Relaxed structures from a DFT study of Sn on In's site at the I2 stacking fault on (0001) in InN (P63mc)

They can include metastable forms and reference structures, such as a clean host or a free molecule. Learned potentials proposed many of the starting structures, and made any amorphous part.

A guest at one site (In95N96Sn, charge +1), relaxed in r2SCAN:
192
Lattice="10.6427 -6.1446 0 0 12.2892 0 -1.7738 -1.0241 22.9259" pbc="T T T"
N 5.322 -3.073 2.154
N 8.869 -3.072 2.154
N 0.001 0 2.153
N 3.548 0 2.156
N 7.095 0 2.154
N 1.774 3.072 2.156
N 5.322 3.072 2.157
N 8.87 3.072 2.155
N 0 6.145 2.154
N 3.548 6.144 2.154
N 7.096 6.145 2.155
N 1.774 9.216 2.154
In 8.87 -5.12 2.844
In 3.548 -2.049 2.842
In 7.095 -2.048 2.844
In 1.773 1.024 2.844
In 5.322 1.024 2.844
In 8.869 1.024 2.844
In -0.001 4.097 2.842
In 3.548 4.097 2.844
In 7.096 4.097 2.843
In 1.774 7.168 2.844
In 5.321 7.168 2.844
In 0.001 10.242 2.844
N 8.871 -5.121 5.017
N 3.548 -2.049 5.015
N 7.095 -2.046 5.017
N 1.774 1.024 5.018
N 5.321 1.024 5.018
N 8.867 1.024 5.017
N -0.001 4.097 5.015
N 3.548 4.096 5.018
N 7.096 4.097 5.015
N 1.775 7.167 5.017
N 5.32 7.167 5.017
N 0.001 10.243 5.017
In 5.322 -3.073 5.7
In 8.868 -3.072 5.7
In 0.001 0.001 5.705
In 3.548 -0.002 5.697
In 7.095 0.001 5.705
In 1.772 3.074 5.697
In 5.324 3.074 5.697
In 8.87 3.073 5.7
In -0.001 6.145 5.7
In 3.548 6.144 5.705
In 7.096 6.145 5.7
In 1.774 9.216 5.7
N 5.321 -3.075 7.873
N 8.867 -3.07 7.873
N 0.008 0.005 7.886
N 3.548 -0.003 7.876
N 7.088 0.005 7.886
N 1.772 3.074 7.876
N 5.324 3.074 7.876
N 8.872 3.075 7.873
N -0.003 6.146 7.873
N 3.548 6.136 7.886
N 7.099 6.146 7.873
N 1.775 9.214 7.873
In 1.78 1.028 8.549
In 5.316 1.028 8.549
In 3.548 4.09 8.549
In 8.869 -5.117 8.563
In 3.548 -2.055 8.561
In 7.092 -2.05 8.563
In 8.869 1.028 8.563
In -0.006 4.1 8.561
In 7.101 4.1 8.561
In 1.771 7.167 8.563
In 5.325 7.167 8.563
In 0.003 10.239 8.563
N 8.88 -5.118 10.741
N 3.548 -2.049 10.739
N 7.087 -2.04 10.741
N 8.858 1.027 10.741
N 0 4.097 10.739
N 7.096 4.097 10.739
N 1.777 7.158 10.741
N 5.318 7.157 10.741
N 0.008 10.249 10.741
N 1.836 1.06 10.766
N 5.259 1.06 10.766
N 3.548 4.024 10.766
In 7.095 -4.097 11.445
In 8.866 -1.022 11.448
Sn 3.548 2.048 11.447
In 8.872 5.122 11.448
In 0 8.193 11.445
In 3.548 8.189 11.448
In 1.78 -1.038 11.454
In 5.315 -1.038 11.454
In -0.009 2.06 11.454
In 7.104 2.06 11.454
In 1.759 5.122 11.454
In 5.336 5.122 11.454
N 3.547 2.048 13.541
N 7.095 -4.097 13.614
N 1.772 -1.021 13.617
N 5.323 -1.021 13.617
N 8.872 -1.026 13.617
N 0.002 2.045 13.617
N 7.092 2.045 13.617
N 1.778 5.12 13.617
N 5.317 5.119 13.617
N 8.866 5.118 13.617
N 0 8.192 13.614
N 3.548 8.196 13.617
In 5.323 -3.075 14.326
In 8.866 -3.073 14.326
In -0.006 -0.004 14.328
In 3.547 -0.016 14.323
In 7.101 -0.004 14.328
In 1.76 3.08 14.323
In 5.335 3.08 14.323
In 8.871 3.072 14.326
In -0.001 6.146 14.326
In 7.096 6.146 14.326
In 3.547 6.151 14.328
In 1.772 9.214 14.326
N 5.321 -3.071 16.487
N 8.87 -3.074 16.487
N -0.001 -0.001 16.488
N 3.547 0.008 16.476
N 7.096 -0.001 16.488
N 1.781 3.068 16.476
N 5.314 3.068 16.476
N 8.867 3.071 16.487
N 0.001 6.143 16.487
N 3.547 6.145 16.488
N 7.094 6.143 16.487
N 1.774 9.218 16.487
In 7.095 -4.097 17.189
In 1.773 -1.023 17.187
In 5.322 -1.023 17.187
In 8.87 -1.025 17.189
In 0.001 2.047 17.187
In 3.548 2.048 17.199
In 7.094 2.047 17.187
In 1.775 5.12 17.187
In 5.32 5.12 17.187
In 8.868 5.12 17.189
In 0 8.192 17.189
In 3.547 8.194 17.189
N 7.095 -4.097 19.352
N 1.776 -1.023 19.35
N 5.32 -1.023 19.35
N 8.869 -1.024 19.353
N 0.002 2.049 19.35
N 3.548 2.048 19.357
N 7.093 2.049 19.35
N 1.774 5.118 19.35
N 5.321 5.118 19.35
N 8.869 5.12 19.353
N 0 8.193 19.352
N 3.548 8.192 19.353
In 5.321 -3.072 20.05
In 8.869 -3.073 20.05
In 0.001 0 20.049
In 7.095 0 20.049
In 8.869 3.072 20.05
In 0 6.144 20.05
In 3.548 6.144 20.049
In 7.095 6.144 20.05
In 1.774 9.217 20.05
In 3.548 -0.001 20.054
In 1.773 3.072 20.054
In 5.322 3.073 20.054
N 5.321 -3.072 22.216
N 8.869 -3.073 22.217
N 0 0 22.216
N 3.547 0 22.219
N 7.095 0 22.216
N 1.774 3.072 22.219
N 5.321 3.072 22.22
N 8.869 3.072 22.216
N 0 6.144 22.216
N 3.548 6.144 22.216
N 7.095 6.144 22.216
N 1.774 9.217 22.217
In 7.095 -4.097 22.91
In 1.773 -1.024 22.912
In 5.322 -1.024 22.911
In 8.869 -1.024 22.91
In 0 2.048 22.912
In 3.548 2.048 22.913
In 7.096 2.048 22.912
In 1.774 5.121 22.911
In 5.321 5.121 22.912
In 8.869 5.12 22.909
In 0 8.192 22.91
In 3.548 8.193 22.91

A guest at one site (In95N96Sn, charge +1), relaxed in r2SCAN:
192
Lattice="10.6427 -6.1446 0 0 12.2892 0 -1.7738 -1.0241 22.9259" pbc="T T T"
N 5.321 -3.072 2.155
N 8.87 -3.073 2.157
N 0 -0.001 2.156
N 3.549 -0.001 2.157
N 7.095 0.001 2.155
N 1.775 3.073 2.156
N 5.321 3.072 2.157
N 8.871 3.072 2.155
N 0 6.144 2.155
N 3.549 6.144 2.155
N 7.097 6.145 2.155
N 1.774 9.218 2.157
In 8.869 -5.121 2.842
In 3.549 -2.049 2.841
In 7.095 -2.048 2.839
In 1.774 1.024 2.83
In 5.323 1.024 2.842
In 8.87 1.024 2.84
In 0 4.097 2.841
In 3.548 4.097 2.842
In 7.096 4.097 2.839
In 1.774 7.168 2.839
In 5.322 7.169 2.84
In 0 10.24 2.841
N 8.873 -5.122 5.021
N 3.548 -2.044 5.021
N 7.096 -2.049 5.012
N 1.774 1.024 5.011
N 5.318 1.022 5.021
N 8.87 1.024 5.015
N 0.004 4.094 5.021
N 3.545 4.094 5.021
N 7.095 4.096 5.012
N 1.774 7.17 5.012
N 5.322 7.169 5.014
N 0.001 10.245 5.021
In 5.325 -3.073 5.698
In 8.867 -3.071 5.699
In 0.004 0.002 5.684
In 3.545 0.002 5.684
In 7.097 -0.002 5.698
In 1.774 3.068 5.684
In 5.324 3.074 5.699
In 8.867 3.072 5.698
In 0.002 6.147 5.698
In 3.547 6.147 5.698
In 7.095 6.143 5.698
In 1.774 9.214 5.699
N 5.316 -3.063 7.87
N 8.87 -3.072 7.87
N 0.064 0.037 7.894
N 3.486 0.037 7.894
N 7.085 0.002 7.87
N 1.775 3 7.894
N 5.322 3.073 7.87
N 8.876 3.082 7.87
N 0.005 6.135 7.87
N 3.544 6.135 7.87
N 7.107 6.146 7.87
N 1.775 9.217 7.87
In 8.861 -5.109 8.576
In 3.543 -2.061 8.576
In 7.094 -2.047 8.573
Sn 1.775 1.024 8.568
In 5.331 1.036 8.576
In 8.87 1.024 8.567
In -0.013 4.099 8.576
In 3.562 4.098 8.576
In 7.098 4.098 8.573
In 1.775 7.166 8.573
In 5.322 7.169 8.567
In 0.006 10.228 8.576
N 8.872 -5.124 10.739
N 3.551 -2.044 10.739
N 7.099 -2.05 10.741
N 1.775 1.024 10.662
N 5.32 1.02 10.739
N 8.87 1.024 10.737
N 0.005 4.096 10.739
N 3.543 4.096 10.739
N 7.093 4.094 10.741
N 1.774 7.173 10.741
N 5.322 7.169 10.737
N -0.002 10.245 10.739
In 1.775 -1.041 11.447
In -0.013 2.056 11.447
In 3.562 2.056 11.447
In 7.093 -4.097 11.452
In 5.328 -1.027 11.454
In 8.869 -1.022 11.452
In 7.098 2.047 11.452
In 1.774 5.127 11.454
In 5.322 5.123 11.452
In 8.864 5.117 11.454
In -0.001 8.191 11.452
In 3.55 8.191 11.452
N 7.098 -4.099 13.619
N 1.774 -1.015 13.605
N 5.323 -1.025 13.62
N 8.872 -1.025 13.619
N 0.008 2.043 13.605
N 3.54 2.043 13.605
N 7.093 2.046 13.619
N 1.774 5.122 13.62
N 5.318 5.119 13.619
N 8.868 5.119 13.62
N 0 8.196 13.619
N 3.548 8.196 13.619
In 5.324 -3.074 14.327
In 8.872 -3.074 14.322
In -0.003 -0.002 14.325
In 3.551 -0.002 14.325
In 7.098 -0.002 14.328
In 1.774 3.075 14.326
In 5.319 3.07 14.323
In 8.866 3.071 14.327
In 0.001 6.147 14.327
In 3.547 6.147 14.327
In 7.093 6.142 14.327
In 1.774 9.22 14.323
N 5.322 -3.073 16.491
N 8.872 -3.074 16.486
N 0 0 16.487
N 3.547 0 16.488
N 7.096 -0.001 16.491
N 1.774 3.071 16.488
N 5.319 3.07 16.486
N 8.868 3.072 16.491
N 0 6.145 16.491
N 3.547 6.145 16.491
N 7.095 6.143 16.491
N 1.774 9.219 16.486
In 7.097 -4.097 17.187
In 1.774 -1.024 17.189
In 5.322 -1.025 17.188
In 8.87 -1.026 17.187
In 0.001 2.047 17.189
In 3.547 2.047 17.189
In 7.094 2.047 17.187
In 1.774 5.12 17.188
In 5.321 5.119 17.187
In 8.869 5.12 17.188
In 0.001 8.194 17.187
In 3.547 8.194 17.187
N 7.096 -4.097 19.354
N 1.774 -1.024 19.355
N 5.321 -1.024 19.355
N 8.87 -1.025 19.354
N 0.001 2.047 19.355
N 3.548 2.048 19.355
N 7.095 2.048 19.354
N 1.774 5.12 19.355
N 5.322 5.119 19.354
N 8.87 5.12 19.355
N 0.001 8.193 19.354
N 3.548 8.193 19.354
In 5.322 -3.073 20.048
In 8.869 -3.073 20.049
In 3.548 0 20.05
In 7.096 -0.001 20.048
In 1.774 3.072 20.05
In 5.321 3.072 20.05
In 8.869 3.072 20.048
In 0 6.144 20.048
In 3.548 6.144 20.048
In 7.095 6.144 20.048
In 1.774 9.216 20.049
In 0 -0.001 20.051
N 5.322 -3.073 22.219
N 8.869 -3.073 22.219
N 0 0 22.221
N 3.548 0 22.219
N 7.096 0 22.218
N 1.774 3.072 22.219
N 5.321 3.072 22.22
N 8.869 3.072 22.218
N 0 6.145 22.219
N 3.548 6.144 22.218
N 7.095 6.144 22.218
N 1.774 9.217 22.219
In 7.096 -4.097 22.909
In 1.775 -1.025 22.908
In 5.322 -1.024 22.908
In 8.869 -1.024 22.908
In 0 2.049 22.908
In 3.548 2.048 22.909
In 7.096 2.048 22.908
In 1.774 5.12 22.908
In 5.322 5.121 22.908
In 8.868 5.12 22.907
In 0 8.193 22.909
In 3.548 8.192 22.908

A guest at one site (In95N96Sn, charge +1), relaxed in r2SCAN:
192
Lattice="10.6427 -6.1446 0 0 12.2892 0 -1.7738 -1.0241 22.9259" pbc="T T T"
N 5.322 -3.072 2.152
N 8.87 -3.073 2.152
N 0.001 0 2.156
N 3.548 0 2.156
N 7.096 0 2.153
N 1.775 3.072 2.156
N 5.322 3.072 2.152
N 8.871 3.072 2.153
N 0.001 6.144 2.152
N 3.549 6.144 2.153
N 7.097 6.145 2.153
N 1.774 9.217 2.152
In 8.869 -5.12 2.848
In 3.548 -2.049 2.847
In 7.096 -2.049 2.846
In 1.775 1.024 2.849
In 5.322 1.025 2.847
In 8.87 1.024 2.846
In 0 4.096 2.847
In 3.549 4.096 2.847
In 7.096 4.096 2.845
In 1.774 7.168 2.846
In 5.322 7.169 2.846
In 0.001 10.24 2.848
N 8.87 -5.121 5.018
N 3.548 -2.048 5.016
N 7.096 -2.049 5.015
N 1.775 1.024 5.019
N 5.322 1.025 5.017
N 8.871 1.024 5.016
N 0.001 4.096 5.016
N 3.549 4.095 5.017
N 7.096 4.096 5.015
N 1.774 7.168 5.015
N 5.323 7.169 5.016
N 0.001 10.24 5.018
In 5.322 -3.072 5.706
In 8.87 -3.072 5.706
In 0.001 0 5.706
In 3.549 -0.001 5.706
In 7.096 0 5.703
In 1.775 3.073 5.706
In 5.324 3.073 5.706
In 8.869 3.072 5.705
In 0.001 6.143 5.705
In 3.549 6.145 5.703
In 7.096 6.144 5.705
In 1.775 9.216 5.706
N 5.319 -3.071 7.878
N 8.87 -3.072 7.878
N 0.001 0 7.88
N 3.549 0 7.879
N 7.096 0 7.874
N 1.775 3.073 7.878
N 5.326 3.074 7.879
N 8.87 3.072 7.878
N 0.001 6.141 7.878
N 3.549 6.145 7.874
N 7.095 6.144 7.878
N 1.775 9.216 7.878
In 8.868 -5.12 8.562
In 3.547 -2.047 8.569
In 7.094 -2.047 8.564
In 1.776 1.025 8.562
In 5.325 1.025 8.564
In 8.869 1.022 8.564
In 0.001 4.095 8.569
In 3.55 4.098 8.564
In 7.098 4.097 8.569
In 1.775 7.166 8.564
In 5.32 7.169 8.564
In 0.001 10.239 8.562
N 8.868 -5.119 10.748
N 7.092 -2.047 10.743
N 1.777 1.025 10.748
N 5.325 1.026 10.743
N 8.87 1.02 10.743
N 3.552 4.098 10.743
N 1.774 7.165 10.743
N 5.319 7.171 10.743
N 0.001 10.238 10.748
N 3.54 -2.044 10.757
N 0.001 4.087 10.757
N 7.104 4.101 10.757
In 7.089 -4.093 11.437
In 1.769 -1.021 11.427
In 5.322 -1.02 11.44
In 8.866 -1.026 11.44
In 0.001 2.041 11.427
In 7.099 2.046 11.44
In 3.555 2.052 11.437
In 1.778 5.118 11.44
In 5.322 5.124 11.44
In 8.876 5.124 11.427
In 0.001 8.185 11.437
In 3.545 8.191 11.44
N 7.094 -4.095 13.614
N 1.712 -0.988 13.645
N 5.31 -1.021 13.618
N 8.872 -1.036 13.618
N 0 1.976 13.645
N 3.55 2.049 13.614
N 7.104 2.057 13.618
N 1.771 5.108 13.618
N 5.334 5.124 13.618
N 8.932 5.156 13.645
N 0.001 8.19 13.614
N 3.539 8.201 13.618
In 5.317 -3.07 14.322
In 8.853 -3.072 14.328
Sn 0 0 14.324
In 3.557 0.014 14.328
In 7.096 0 14.319
In 1.791 3.073 14.328
In 5.326 3.075 14.322
In 8.877 3.058 14.328
In 0 6.139 14.322
In 3.548 6.144 14.319
In 7.087 6.159 14.328
In 1.766 9.202 14.328
N 0 0 16.412
N 5.321 -3.072 16.485
N 8.869 -3.076 16.486
N 3.545 0.002 16.486
N 7.096 0 16.482
N 1.775 3.069 16.486
N 5.323 3.073 16.485
N 8.872 3.074 16.486
N 0 6.143 16.485
N 3.548 6.145 16.482
N 7.098 6.146 16.486
N 1.771 9.218 16.486
In 7.091 -4.094 17.192
In 1.788 -1.032 17.187
In 5.324 -1.025 17.187
In 8.869 -1.022 17.188
In 7.094 2.046 17.187
In 0 2.064 17.187
In 3.553 2.051 17.193
In 1.775 5.123 17.187
In 5.319 5.12 17.187
In 8.856 5.113 17.187
In 0 8.187 17.192
In 3.55 8.191 17.187
N 1.767 -1.02 19.34
N 5.32 -1.023 19.349
N 8.87 -1.026 19.349
N 0.001 2.04 19.34
N 7.097 2.049 19.349
N 1.774 5.119 19.349
N 5.323 5.121 19.349
N 8.876 5.124 19.34
N 3.547 8.194 19.349
N 7.095 -4.096 19.352
N 3.548 2.048 19.352
N 0.001 8.192 19.352
In 3.548 0 20.05
In 8.87 3.073 20.05
In 5.321 -3.072 20.052
In 8.869 -3.073 20.05
In 0 0 20.062
In 7.096 0 20.051
In 1.774 3.072 20.05
In 5.323 3.073 20.052
In 0.001 6.143 20.052
In 3.548 6.144 20.051
In 7.096 6.145 20.05
In 1.774 9.217 20.05
N 5.322 -3.073 22.215
N 8.871 -3.074 22.213
N 0 0 22.22
N 3.546 -0.001 22.213
N 7.096 0 22.215
N 1.773 3.071 22.213
N 5.322 3.072 22.215
N 8.87 3.074 22.213
N 0.001 6.145 22.215
N 3.548 6.144 22.215
N 7.097 6.143 22.213
N 1.774 9.219 22.213
In 3.548 -4.096 22.912
In 7.096 -4.097 22.911
In 1.775 -1.025 22.917
In 5.322 -1.024 22.912
In 0.001 2.049 22.917
In 3.548 2.048 22.911
In 7.096 2.048 22.912
In -1.773 5.12 22.912
In 1.775 5.12 22.912
In 5.322 5.121 22.912
In 0.001 8.193 22.911
In -1.774 11.264 22.917

A guest at one site (In95N96Sn, charge +1), relaxed in r2SCAN:
192
Lattice="10.6427 -6.1446 0 0 12.2892 0 -1.7738 -1.0241 22.9259" pbc="T T T"
N 5.321 -3.071 2.15
N 0 0.001 2.15
N 5.322 3.073 2.15
N 0 6.145 2.15
N 8.869 -3.076 2.159
N 3.544 0.003 2.159
N 7.095 0.001 2.153
N 1.774 3.069 2.159
N 8.873 3.075 2.159
N 3.548 6.145 2.153
N 7.099 6.147 2.159
N 1.77 9.22 2.159
In 8.872 -5.121 2.822
In 3.55 -2.049 2.836
In 7.093 -2.047 2.836
In 1.771 1.023 2.822
In 5.323 1.026 2.836
In 8.87 1.023 2.836
In 0 4.1 2.836
In 3.55 4.097 2.836
In 7.093 4.095 2.836
In 1.773 7.167 2.836
In 5.32 7.171 2.836
In 0 10.245 2.822
N 8.932 -5.155 5.033
N 7.103 -2.056 5.009
N 3.549 -2.049 5.007
N 1.711 0.988 5.033
N 5.31 1.023 5.009
N 8.873 1.036 5.009
N 0 4.099 5.007
N 3.54 4.088 5.009
N 7.094 4.096 5.007
N 1.77 7.181 5.008
N 5.333 7.167 5.008
N -0.001 10.315 5.033
In 5.325 -3.074 5.708
In 8.876 -3.057 5.711
Sn 0 0.001 5.705
In 3.556 -0.013 5.711
In 7.095 0.001 5.702
In 1.767 3.087 5.711
In 5.318 3.071 5.708
In 8.853 3.072 5.712
In 0 6.149 5.708
In 3.548 6.145 5.702
In 7.087 6.132 5.711
In 1.789 9.217 5.711
N 0 0.001 7.795
N 5.323 -3.072 7.871
N 8.872 -3.072 7.87
N 3.545 -0.001 7.869
N 7.095 0.001 7.866
N 1.771 3.072 7.869
N 5.32 3.072 7.871
N 8.868 3.076 7.87
N 0 6.147 7.871
N 3.548 6.145 7.866
N 7.098 6.143 7.869
N 1.774 9.221 7.869
In 8.855 -5.111 8.572
In 3.552 -2.05 8.58
In 7.094 -2.045 8.575
In 1.788 1.033 8.572
In 5.324 1.025 8.575
In 8.868 1.023 8.575
In 0 4.102 8.58
In 3.549 4.099 8.575
In 7.091 4.095 8.58
In 1.776 7.167 8.575
In 5.319 7.169 8.575
In 0 10.226 8.572
N 8.877 -5.124 10.73
N 3.55 -2.049 10.745
N 7.098 -2.049 10.743
N 1.766 1.02 10.73
N 5.319 1.023 10.742
N 8.869 1.028 10.743
N 0 4.099 10.745
N 3.545 4.096 10.742
N 7.094 4.096 10.745
N 1.775 7.172 10.742
N 5.324 7.167 10.742
N 0 10.251 10.73
In 7.098 -4.097 11.449
In 3.545 2.047 11.449
In 0 8.196 11.449
In 1.777 -1.025 11.453
In 5.324 -1.025 11.455
In 8.869 -1.021 11.455
In 7.093 2.047 11.454
In 0 2.052 11.453
In 1.774 5.124 11.455
In 5.319 5.12 11.454
In 8.866 5.119 11.453
In 3.55 8.192 11.454
N 7.098 -4.098 13.618
N 1.773 -1.023 13.62
N 5.322 -1.025 13.624
N 8.869 -1.023 13.624
N 0 2.048 13.62
N 3.544 2.047 13.618
N 7.094 2.048 13.623
N 1.773 5.122 13.624
N 5.321 5.12 13.623
N 8.869 5.121 13.62
N 0 8.197 13.618
N 3.549 8.193 13.623
In 5.324 -3.073 14.325
In 8.869 -3.071 14.326
In 0 0 14.326
In 3.548 -0.001 14.326
In 7.095 0 14.328
In 1.773 3.073 14.326
In 5.319 3.071 14.325
In 8.868 3.073 14.326
In 0 6.148 14.326
In 3.548 6.145 14.328
In 7.095 6.144 14.326
In 1.775 9.217 14.326
N 5.322 -3.073 16.492
N 8.869 -3.072 16.492
N 0 0 16.492
N 3.547 0 16.492
N 7.095 0 16.494
N 1.774 3.072 16.492
N 5.32 3.072 16.492
N 8.869 3.073 16.492
N 0 6.146 16.492
N 3.548 6.145 16.494
N 7.095 6.144 16.492
N 1.774 9.217 16.492
In 7.096 -4.096 17.187
In 1.774 -1.024 17.187
In 5.321 -1.024 17.186
In 8.869 -1.024 17.187
In 0 2.048 17.187
In 3.547 2.048 17.188
In 7.095 2.049 17.186
In 1.773 5.121 17.186
In 5.321 5.12 17.186
In 8.869 5.121 17.188
In 0 8.194 17.187
In 3.548 8.193 17.187
N 7.096 -4.096 19.357
N 1.774 -1.024 19.357
N 5.321 -1.024 19.356
N 8.869 -1.024 19.357
N 0 2.048 19.357
N 3.548 2.049 19.358
N 7.095 2.049 19.356
N 1.774 5.121 19.356
N 5.322 5.12 19.356
N 8.869 5.121 19.358
N 0 8.193 19.357
N 3.548 8.193 19.357
In 5.322 -3.072 20.046
In 8.869 -3.072 20.047
In 0.001 0.001 20.046
In 3.548 0 20.046
In 7.095 0 20.045
In 1.773 3.073 20.046
In 5.322 3.073 20.047
In 8.869 3.072 20.045
In 0 6.145 20.046
In 3.548 6.144 20.045
In 7.094 6.145 20.045
In 1.774 9.217 20.047
N 5.323 -3.072 22.219
N 8.869 -3.073 22.221
N 0.001 0.001 22.22
N 3.547 -0.001 22.219
N 7.095 0.001 22.218
N 1.773 3.073 22.219
N 5.322 3.073 22.221
N 8.869 3.072 22.22
N 0.001 6.146 22.219
N 3.548 6.144 22.219
N 7.094 6.145 22.22
N 1.773 9.218 22.221
In 7.095 -4.096 22.905
In 1.775 -1.024 22.905
In 5.322 -1.024 22.904
In 8.869 -1.023 22.902
In 0 2.049 22.905
In 3.547 2.048 22.902
In 7.095 2.048 22.905
In 1.774 5.121 22.904
In 5.321 5.121 22.905
In 8.869 5.121 22.894
In 0 8.193 22.905
In 3.548 8.193 22.902

A guest at one site (In95N96Sn, charge +1), relaxed in r2SCAN:
192
Lattice="10.6427 -6.1446 0 0 12.2892 0 -1.7738 -1.0241 22.9259" pbc="T T T"
N 5.32 -3.071 2.147
N 8.869 -3.072 2.149
N 0.008 0.004 2.137
N 3.541 0.004 2.137
N 7.094 0.001 2.147
N 1.774 3.064 2.137
N 5.322 3.073 2.15
N 8.871 3.074 2.147
N 0.001 6.143 2.147
N 3.548 6.143 2.147
N 7.097 6.146 2.147
N 1.774 9.217 2.15
In 8.87 -5.12 2.848
In 3.547 -2.047 2.848
In 7.094 -2.047 2.849
In 5.321 1.025 2.848
In 8.869 1.024 2.849
In 0 4.096 2.848
In 3.548 4.096 2.848
In 7.097 4.097 2.849
In 1.774 7.168 2.849
In 5.322 7.169 2.849
In 0.001 10.242 2.848
In 1.774 1.024 2.86
N 8.871 -5.121 5.011
N 3.547 -2.046 5.011
N 7.095 -2.048 5.013
N 1.774 1.024 5.017
N 5.319 1.023 5.011
N 8.869 1.024 5.013
N 0.002 4.095 5.011
N 3.546 4.095 5.011
N 7.095 4.096 5.013
N 1.774 7.169 5.013
N 5.321 7.169 5.013
N 0 10.243 5.011
In 5.321 -3.072 5.71
In 8.869 -3.073 5.71
In -0.001 -0.001 5.715
In 3.548 0 5.715
In 7.095 0 5.71
In 1.774 3.073 5.715
In 5.321 3.072 5.709
In 8.869 3.072 5.71
In 0 6.144 5.71
In 3.547 6.144 5.71
In 7.095 6.145 5.71
In 1.774 9.217 5.71
N 5.321 -3.072 7.876
N 8.869 -3.073 7.876
N 0 0 7.88
N 3.547 0 7.88
N 7.095 0 7.877
N 1.774 3.072 7.88
N 5.321 3.072 7.876
N 8.869 3.072 7.876
N 0 6.144 7.876
N 3.547 6.144 7.877
N 7.095 6.145 7.876
N 1.773 9.217 7.876
In 8.868 -5.12 8.575
In 3.547 -2.049 8.574
In 7.094 -2.048 8.573
In 1.773 1.024 8.577
In 5.322 1.025 8.575
In 8.869 1.024 8.573
In -0.001 4.096 8.574
In 3.548 4.096 8.575
In 7.095 4.096 8.572
In 1.773 7.168 8.573
In 5.321 7.169 8.573
In 0 10.24 8.575
N 3.548 -2.049 10.749
N 7.095 -2.048 10.749
N 5.322 1.025 10.75
N 8.87 1.024 10.749
N 0 4.097 10.749
N 3.548 4.096 10.75
N 7.095 4.096 10.748
N 1.774 7.168 10.749
N 5.322 7.169 10.749
N 8.869 -5.12 10.75
N 1.774 1.024 10.752
N 0 10.241 10.75
In 7.095 -4.096 11.449
In 1.775 -1.025 11.448
In 5.321 -1.024 11.448
In 8.868 -1.024 11.448
In 0 2.049 11.448
In 3.548 2.048 11.449
In 7.096 2.048 11.447
In 1.774 5.12 11.448
In 5.322 5.121 11.448
In 8.868 5.12 11.447
In 0 8.192 11.449
In 3.547 8.192 11.448
N 7.096 -4.096 13.628
N 1.775 -1.024 13.628
N 5.321 -1.023 13.626
N 8.869 -1.025 13.626
N 0.001 2.05 13.628
N 3.548 2.048 13.629
N 7.097 2.049 13.626
N 1.775 5.12 13.626
N 5.323 5.122 13.626
N 8.869 5.12 13.627
N 0.001 8.194 13.628
N 3.547 8.193 13.626
In 5.321 -3.072 14.316
In 8.869 -3.071 14.319
In 0.001 0 14.309
In 3.549 0 14.319
In 7.096 0 14.318
In 1.775 3.073 14.319
In 5.323 3.073 14.316
In 8.87 3.072 14.319
In 0.001 6.144 14.316
In 3.548 6.145 14.318
In 7.095 6.145 14.319
In 1.775 9.216 14.319
N 5.323 -3.072 16.489
N 8.874 -3.074 16.499
N 0.001 0 16.489
N 3.545 -0.001 16.499
N 7.096 0.001 16.492
N 1.772 3.071 16.499
N 5.322 3.073 16.489
N 8.87 3.077 16.498
N 0.001 6.146 16.489
N 3.549 6.145 16.492
N 7.1 6.143 16.498
N 1.775 9.221 16.498
In 7.094 -4.094 17.176
In 1.772 -1.022 17.161
In 5.324 -1.025 17.176
In 8.871 -1.021 17.176
In 0.001 2.045 17.161
In 7.094 2.048 17.176
In 3.552 2.05 17.176
In 1.774 5.123 17.176
In 5.321 5.119 17.176
In 8.873 5.123 17.161
In 0.001 8.19 17.176
In 3.551 8.193 17.176
N 7.095 -4.095 19.346
N 5.311 -1.021 19.348
N 8.874 -1.034 19.348
N 3.55 2.05 19.346
N 7.104 2.058 19.348
N 1.771 5.11 19.348
N 5.334 5.123 19.348
N 0.001 8.192 19.346
N 3.541 8.202 19.348
N 1.712 -0.987 19.372
N 0.001 1.976 19.372
N 8.933 5.157 19.372
In 5.319 -3.07 20.047
Sn 0.001 0.001 20.043
In 7.096 0.001 20.041
In 5.326 3.075 20.047
In 0.001 6.141 20.047
In 3.549 6.145 20.041
In 8.855 -3.071 20.05
In 3.557 0.014 20.05
In 1.791 3.074 20.05
In 8.877 3.059 20.05
In 7.088 6.158 20.05
In 1.768 9.204 20.05
N 0.001 0.001 22.132
N 5.321 -3.071 22.21
N 8.87 -3.075 22.209
N 3.546 0.002 22.209
N 7.096 0.001 22.205
N 1.775 3.069 22.209
N 5.323 3.073 22.21
N 8.873 3.074 22.209
N 0.001 6.144 22.21
N 3.548 6.145 22.205
N 7.099 6.147 22.209
N 1.772 9.219 22.209
In 7.092 -4.094 22.916
In 1.788 -1.031 22.91
In 5.325 -1.024 22.911
In 8.869 -1.021 22.911
In 7.095 2.047 22.911
In 0.001 2.064 22.91
In 3.552 2.051 22.916
In 1.776 5.123 22.911
In 5.32 5.121 22.911
In 8.857 5.113 22.91
In 0.001 8.189 22.916
In 3.55 8.191 22.911
